Tetragonal V4Rh4ZnIn3 from first principles

V4Rh4ZnIn3 was derived from VRuZn (P4/nmm; itself a constructed crystal) by replacing Ru by Rh, then replacing 75% of the Zn by In in an ordered pattern.

Method
We optimised the atoms and lattice with plane-wave r2SCAN in our DFT code, keeping the symmetry. For comparison we relaxed it with PBEsol (our DFT code), the machine-learned potential PET-MAD-S 1.6 and optPBE-vdW (VASP).

Computing times, on virtual CPUs of a shared AMD EPYC server
Method | k-points | One run
r2SCAN (our DFT code) | 7×7×7 | 2.2 min on 1 CPU
PBEsol (our DFT code) | 7×7×7 | 87 s on 1 CPU
optPBE-vdW (VASP) | 7×7×7 | not given
PET-MAD-S 1.6 | n/a | under 1 s on 1 CPU
One run is the wall time to compute the 12-atom cell from scratch, at fixed geometry with those k-points, plus any analysis of its bands, orbitals and charges, which differs between methods.

A machine-learned potential finds that this structure, once disturbed, distorts and gains at least 47 meV per atom. optPBE-vdW is a nonlocal van der Waals functional whose exchange was fitted to molecular dimers. The density of states is a broadened average over interpolated bands, and can be 20% or more from the value at the Fermi level itself.

Structure
The crystal is tetragonal, I4mm (No. 107), with a = 4.178 Å, c = 22.025 Å. Its sites are V 4b (0, 1/2, 0.2841), 2a (0, 0, 0.7134), 2a (0, 0, 0.2126); In 4b (0, 1/2, 0.4405), 2a (0, 0, 0.5570); Zn 2a (0, 0, 0.0743); Rh 4b (0, 1/2, 0.1476), 2a (0, 0, 0.3471), 2a (0, 0, 0.8514).

Stability
At 0 K, r2SCAN finds no imaginary vibration at the zone centre, though PBEsol finds it unstable against strain.

Properties
Property | r2SCAN | PBEsol | PET-MAD-S 1.6 | optPBE-vdW
Formation energy (eV/atom) | −0.331 | −0.281 | −0.350 | −0.265
Volume per atom (Å³) | 16.02 | 15.68 | 15.84 | 16.61
Density of states within 0.4 eV of E_F (states/eV per atom) | 0.72 | 0.79 | n/a | 0.82

It has no band gap in r2SCAN, and the states at the Fermi level are mainly V d and Rh d.